Relaxed structures from a DFT study of cyclo[CH2CH2CH2CHCHCH] adsorbed on Si-terminated C54-TiSi2(111)

They can include metastable forms and reference structures, such as a clean host or a free molecule. Learned potentials proposed many of the starting structures, and made any amorphous part.

A slab (C6H9Si48Ti24), relaxed in rev-vdW-DF2 with the first 30 atoms held:
87
Lattice="11.8869 0 0 -3.2621 11.4608 0 0 0 25" pbc="T T F"
Si 0.07 2.651 6
Si 6.014 2.651 6
Si 2.945 6.471 6
Si 8.889 6.471 6
Si -0.123 10.292 6
Si 5.82 10.292 6
Si 3.042 1.896 6.934
Si 8.986 1.896 6.934
Si -0.026 5.716 6.934
Si 5.917 5.716 6.934
Si 2.849 9.536 6.934
Si 8.792 9.536 6.934
Ti 5.072 0.384 7.256
Ti 11.016 0.384 7.256
Ti 2.004 4.204 7.256
Ti 7.947 4.204 7.256
Ti -1.065 8.024 7.256
Ti 4.879 8.024 7.256
Ti -0.968 3.448 8.19
Ti 4.975 3.448 8.19
Ti 1.907 7.269 8.19
Ti 7.85 7.269 8.19
Ti -1.162 11.089 8.19
Ti 4.782 11.089 8.19
Si 1.062 1.936 8.512
Si 7.005 1.936 8.512
Si 3.937 5.757 8.512
Si 9.88 5.757 8.512
Si 0.868 9.577 8.512
Si 6.812 9.577 8.512
Si -2.14 8.847 9.449
Si 3.982 1.209 9.455
Si 9.944 1.21 9.461
Si 0.933 5.029 9.459
Si 6.875 5.024 9.46
Si 3.806 8.855 9.462
Si 8.87 3.45 9.735
Si 2.923 3.455 9.736
Si -0.146 7.268 9.724
Si 5.797 7.268 9.735
Si 2.713 11.097 9.735
Si 8.677 11.094 9.723
Si -0.041 2.7 10.544
Si 5.883 2.689 10.53
Si 2.824 6.524 10.549
Si 8.766 6.514 10.548
Si 5.723 10.349 10.547
Si -0.256 10.351 10.581
Ti 1.997 1.182 11.119
Ti 7.94 1.183 11.131
Ti -1.072 4.998 11.128
Ti 4.869 5.004 11.126
Ti 1.79 8.838 11.142
Ti 7.76 8.829 11.127
Ti 10.905 0.424 11.905
Ti 1.863 4.27 11.902
Ti 7.822 4.269 11.898
Ti -1.212 8.064 11.874
Ti 4.748 8.076 11.903
Ti 4.923 0.422 11.953
Si 3.66 10.377 12.186
Si 9.764 2.732 12.261
Si 3.814 2.751 12.263
Si 0.753 6.568 12.255
Si 6.705 6.568 12.259
Si -2.192 10.392 12.253
Si 0.21 2.606 12.906
Si 6.149 2.637 12.877
Si 3.09 6.421 12.912
Si 9.039 6.423 12.916
Si 5.982 10.221 12.911
Si 0.106 10.028 13.059
H 2.367 1.038 14.483
H 2.703 10.332 14.847
C 0.494 10.132 14.974
C 1.781 10.881 15.065
H 0.632 9.08 15.28
C 5.123 0.719 15.435
H 3.975 2.534 15.434
C 2.602 0.852 15.545
H 6.11 1.186 15.51
H -1.604 10.354 15.528
C -0.627 10.8 15.781
C 3.937 1.523 15.879
H 1.789 1.313 16.128
H -0.454 10.597 16.854
H 4.026 1.686 16.971

A slab (C6H9Si48Ti24), relaxed in rev-vdW-DF2 with the first 30 atoms held:
87
Lattice="11.8869 0 0 -3.2621 11.4608 0 0 0 25" pbc="T T F"
Si 0.07 2.651 6
Si 6.014 2.651 6
Si 2.945 6.471 6
Si 8.889 6.471 6
Si -0.123 10.292 6
Si 5.82 10.292 6
Si 3.042 1.896 6.934
Si 8.986 1.896 6.934
Si -0.026 5.716 6.934
Si 5.917 5.716 6.934
Si 2.849 9.536 6.934
Si 8.792 9.536 6.934
Ti 5.072 0.384 7.256
Ti 11.016 0.384 7.256
Ti 2.004 4.204 7.256
Ti 7.947 4.204 7.256
Ti -1.065 8.024 7.256
Ti 4.879 8.024 7.256
Ti -0.968 3.448 8.19
Ti 4.975 3.448 8.19
Ti 1.907 7.269 8.19
Ti 7.85 7.269 8.19
Ti -1.162 11.089 8.19
Ti 4.782 11.089 8.19
Si 1.062 1.936 8.512
Si 7.005 1.936 8.512
Si 3.937 5.757 8.512
Si 9.88 5.757 8.512
Si 0.868 9.577 8.512
Si 6.812 9.577 8.512
Si 4 1.207 9.461
Si 9.943 1.211 9.46
Si 0.933 5.03 9.461
Si 6.87 5.029 9.455
Si -2.149 8.85 9.456
Si 3.807 8.851 9.459
Si 2.923 3.451 9.735
Si 8.867 3.452 9.737
Si -0.145 7.267 9.731
Si 5.8 7.273 9.724
Si 2.731 11.091 9.736
Si 8.671 11.094 9.739
Si -0.051 2.708 10.546
Si 5.894 2.701 10.532
Si 2.837 6.521 10.543
Si -0.245 10.336 10.54
Si 5.709 10.342 10.547
Si 8.75 6.527 10.574
Ti 1.991 1.184 11.126
Ti 7.939 1.181 11.136
Ti -1.082 5.023 11.15
Ti 4.88 5.01 11.132
Ti 1.804 8.819 11.12
Ti 7.751 8.824 11.13
Ti 4.93 0.437 11.903
Ti 10.877 0.454 11.905
Ti 1.864 4.268 11.898
Ti 7.812 4.267 11.897
Ti -1.216 8.078 11.876
Ti 4.76 8.068 11.907
Si 3.811 2.75 12.264
Si 9.761 2.753 12.267
Si 0.744 6.571 12.264
Si 6.808 6.58 12.253
Si -2.327 10.384 12.275
Si 3.626 10.373 12.256
Si 0.21 2.608 12.908
Si 6.148 2.589 12.882
Si 3.081 6.423 12.903
Si 0.01 10.234 12.901
Si 5.96 10.246 12.907
Si 9.128 6.301 13.059
H 7.565 4.382 14.734
H -0.386 5.647 15.046
C 9.422 6.413 15.012
H -2.087 7.437 15.174
C -1.414 5.411 15.338
H 7.298 6.784 15.36
C 7.741 4.698 15.783
C 8.118 6.179 15.784
C 10.214 4.24 15.948
H 8.671 2.762 16.099
H -0.842 3.563 16.173
H 6.786 4.538 16.308
C 8.841 3.817 16.379
H 8.262 6.527 16.824
H 8.791 3.833 17.485

A slab (C6H9Si48Ti24), relaxed in rev-vdW-DF2 with the first 30 atoms held:
87
Lattice="11.8869 0 0 -3.2621 11.4608 0 0 0 25" pbc="T T F"
Si 0.07 2.651 6
Si 6.014 2.651 6
Si 2.945 6.471 6
Si 8.889 6.471 6
Si -0.123 10.292 6
Si 5.82 10.292 6
Si 3.042 1.896 6.934
Si 8.986 1.896 6.934
Si -0.026 5.716 6.934
Si 5.917 5.716 6.934
Si 2.849 9.536 6.934
Si 8.792 9.536 6.934
Ti 5.072 0.384 7.256
Ti 11.016 0.384 7.256
Ti 2.004 4.204 7.256
Ti 7.947 4.204 7.256
Ti -1.065 8.024 7.256
Ti 4.879 8.024 7.256
Ti -0.968 3.448 8.19
Ti 4.975 3.448 8.19
Ti 1.907 7.269 8.19
Ti 7.85 7.269 8.19
Ti -1.162 11.089 8.19
Ti 4.782 11.089 8.19
Si 1.062 1.936 8.512
Si 7.005 1.936 8.512
Si 3.937 5.757 8.512
Si 9.88 5.757 8.512
Si 0.868 9.577 8.512
Si 6.812 9.577 8.512
Si 4.001 1.211 9.462
Si 9.94 1.209 9.453
Si 0.92 5.026 9.456
Si 6.875 5.029 9.46
Si 3.808 8.848 9.462
Si -2.136 8.851 9.46
Si 2.923 3.447 9.736
Si 8.87 3.452 9.725
Si -0.145 7.273 9.736
Si 5.799 7.27 9.739
Si 2.729 11.09 9.735
Si 8.673 11.092 9.731
Si 5.902 2.698 10.543
Si 2.823 6.515 10.541
Si 8.778 6.519 10.546
Si -0.244 10.349 10.546
Si 5.702 10.339 10.544
Si -0.067 2.704 10.576
Ti 1.986 1.199 11.148
Ti 7.949 1.191 11.129
Ti -1.069 4.998 11.124
Ti 4.873 4.997 11.127
Ti 1.8 8.825 11.124
Ti 7.747 8.818 11.135
Ti 4.932 0.446 11.902
Ti 10.882 0.443 11.882
Ti 1.841 4.248 11.887
Ti 7.832 4.247 11.906
Ti -1.204 8.092 11.902
Ti 4.737 8.081 11.906
Si 3.809 2.747 12.277
Si 9.877 2.751 12.261
Si 0.746 6.567 12.262
Si 6.693 6.553 12.259
Si -2.318 10.391 12.265
Si 3.628 10.393 12.262
Si 6.149 2.607 12.902
Si 3.079 6.408 12.9
Si 9.025 6.43 12.909
Si 0.021 10.236 12.907
Si 5.966 10.245 12.905
Si 0.299 2.471 13.083
H -0.663 4.921 14.575
C 0.413 2.427 15.051
H 1.207 1.673 15.207
H 1.667 4.213 15.158
H 10.757 0.873 15.371
C 10.987 1.931 15.537
C -0.39 4.746 15.631
C 0.793 3.776 15.673
H -0.104 5.726 16.044
C 10.065 2.724 16.114
H 9.371 4.752 16.087
H 9.117 2.287 16.441
C 10.278 4.187 16.372
H 1.096 3.608 16.723
H 10.385 4.345 17.463

A slab (C6H9Si48Ti24), relaxed in rev-vdW-DF2 with the first 30 atoms held:
87
Lattice="11.8869 0 0 -3.2621 11.4608 0 0 0 25" pbc="T T F"
Si 0.07 2.651 6
Si 6.014 2.651 6
Si 2.945 6.471 6
Si 8.889 6.471 6
Si -0.123 10.292 6
Si 5.82 10.292 6
Si 3.042 1.896 6.934
Si 8.986 1.896 6.934
Si -0.026 5.716 6.934
Si 5.917 5.716 6.934
Si 2.849 9.536 6.934
Si 8.792 9.536 6.934
Ti 5.072 0.384 7.256
Ti 11.016 0.384 7.256
Ti 2.004 4.204 7.256
Ti 7.947 4.204 7.256
Ti -1.065 8.024 7.256
Ti 4.879 8.024 7.256
Ti -0.968 3.448 8.19
Ti 4.975 3.448 8.19
Ti 1.907 7.269 8.19
Ti 7.85 7.269 8.19
Ti -1.162 11.089 8.19
Ti 4.782 11.089 8.19
Si 1.062 1.936 8.512
Si 7.005 1.936 8.512
Si 3.937 5.757 8.512
Si 9.88 5.757 8.512
Si 0.868 9.577 8.512
Si 6.812 9.577 8.512
Si 3.999 1.21 9.46
Si 9.945 1.209 9.461
Si 0.922 5.032 9.453
Si 6.874 5.03 9.462
Si 3.795 8.85 9.457
Si -2.139 8.85 9.459
Si 2.918 3.452 9.731
Si 8.865 3.451 9.736
Si -0.143 7.275 9.728
Si 5.8 7.266 9.731
Si 2.729 11.093 9.74
Si 8.674 11.091 9.736
Si -0.048 2.701 10.537
Si 8.777 6.519 10.542
Si -0.235 10.337 10.548
Si 5.698 10.335 10.54
Si 5.895 2.712 10.551
Si 2.806 6.52 10.555
Ti 1.994 1.177 11.135
Ti 7.937 1.185 11.125
Ti -1.067 5.01 11.131
Ti 1.811 8.815 11.146
Ti 7.746 8.819 11.121
Ti 4.857 5.027 11.155
Ti 4.934 0.448 11.905
Ti 10.875 0.445 11.902
Ti 1.877 4.274 11.897
Ti 7.802 4.266 11.902
Ti -1.194 8.072 11.905
Ti 4.739 8.092 11.869
Si 3.829 2.745 12.235
Si 9.754 2.752 12.266
Si 0.832 6.571 12.257
Si 6.682 6.57 12.276
Si -2.321 10.377 12.26
Si 3.618 10.385 12.28
Si 0.203 2.609 12.891
Si 6.162 2.59 12.915
Si 9.02 6.422 12.902
Si 0.011 10.247 12.909
Si 5.958 10.249 12.901
Si 3.149 6.357 13.015
H 2.265 4.094 14.662
C 3.354 6.633 14.963
H 4.593 4.839 15.118
H 4.156 7.384 15.068
H 1.836 8.222 15.23
C 2.054 7.17 15.44
C 3.745 5.314 15.642
C 2.555 4.356 15.7
H 0.431 4.397 16.147
C 1.138 6.417 16.076
H 2.843 3.405 16.175
C 1.341 4.967 16.407
H 0.201 6.88 16.402
H 4.094 5.54 16.667
H 1.442 4.864 17.505

A slab (C6H9Si48Ti24), relaxed in rev-vdW-DF2 with the first 30 atoms held:
87
Lattice="11.8869 0 0 -3.2621 11.4608 0 0 0 25" pbc="T T F"
Si 0.07 2.651 6
Si 6.014 2.651 6
Si 2.945 6.471 6
Si 8.889 6.471 6
Si -0.123 10.292 6
Si 5.82 10.292 6
Si 3.042 1.896 6.934
Si 8.986 1.896 6.934
Si -0.026 5.716 6.934
Si 5.917 5.716 6.934
Si 2.849 9.536 6.934
Si 8.792 9.536 6.934
Ti 5.072 0.384 7.256
Ti 11.016 0.384 7.256
Ti 2.004 4.204 7.256
Ti 7.947 4.204 7.256
Ti -1.065 8.024 7.256
Ti 4.879 8.024 7.256
Ti -0.968 3.448 8.19
Ti 4.975 3.448 8.19
Ti 1.907 7.269 8.19
Ti 7.85 7.269 8.19
Ti -1.162 11.089 8.19
Ti 4.782 11.089 8.19
Si 1.062 1.936 8.512
Si 7.005 1.936 8.512
Si 3.937 5.757 8.512
Si 9.88 5.757 8.512
Si 0.868 9.577 8.512
Si 6.812 9.577 8.512
Si 3.996 1.209 9.447
Si 9.937 1.218 9.465
Si 0.929 5.03 9.458
Si 6.855 5.029 9.458
Si -2.134 8.844 9.458
Si 3.807 8.849 9.458
Si 2.925 3.453 9.72
Si -0.139 7.27 9.729
Si 5.796 7.276 9.734
Si 2.727 11.088 9.723
Si 8.669 11.087 9.73
Si 8.849 3.463 9.75
Si -0.032 2.71 10.545
Si 2.833 6.517 10.548
Si 8.765 6.508 10.527
Si -0.244 10.332 10.55
Si 5.695 10.348 10.547
Si 5.894 2.714 10.578
Ti 2.002 1.183 11.111
Ti -1.07 5.007 11.129
Ti 4.871 4.996 11.133
Ti 1.804 8.816 11.125
Ti 7.745 8.823 11.117
Ti 7.925 1.204 11.165
Ti 4.928 0.42 11.876
Ti 10.889 0.431 11.901
Ti 1.883 4.249 11.9
Ti -1.177 8.098 11.888
Ti 4.734 8.085 11.902
Ti 7.815 4.238 12
Si 3.902 2.738 12.216
Si 9.813 2.74 12.201
Si 6.693 6.576 12.24
Si 0.757 6.557 12.264
Si -2.303 10.386 12.253
Si 3.634 10.381 12.254
Si 0.256 2.557 12.904
Si 3.092 6.411 12.909
Si 9.021 6.513 12.869
Si 0.034 10.244 12.92
Si 5.984 10.214 12.902
Si 6.172 2.407 13.046
H 8.383 0.996 14.511
H 6.919 4.983 14.594
C 7.322 3.996 14.842
C 6.36 2.859 14.931
H 9.302 4.733 15.04
C 8.648 3.857 15.099
H 10.216 2.385 15.223
H 5.356 3.214 15.222
C 8.31 1.384 15.543
H 6.214 0.835 15.712
C 9.232 2.599 15.676
C 6.849 1.728 15.837
H 8.658 0.573 16.202
H 9.448 2.804 16.743
H 6.746 2.05 16.891
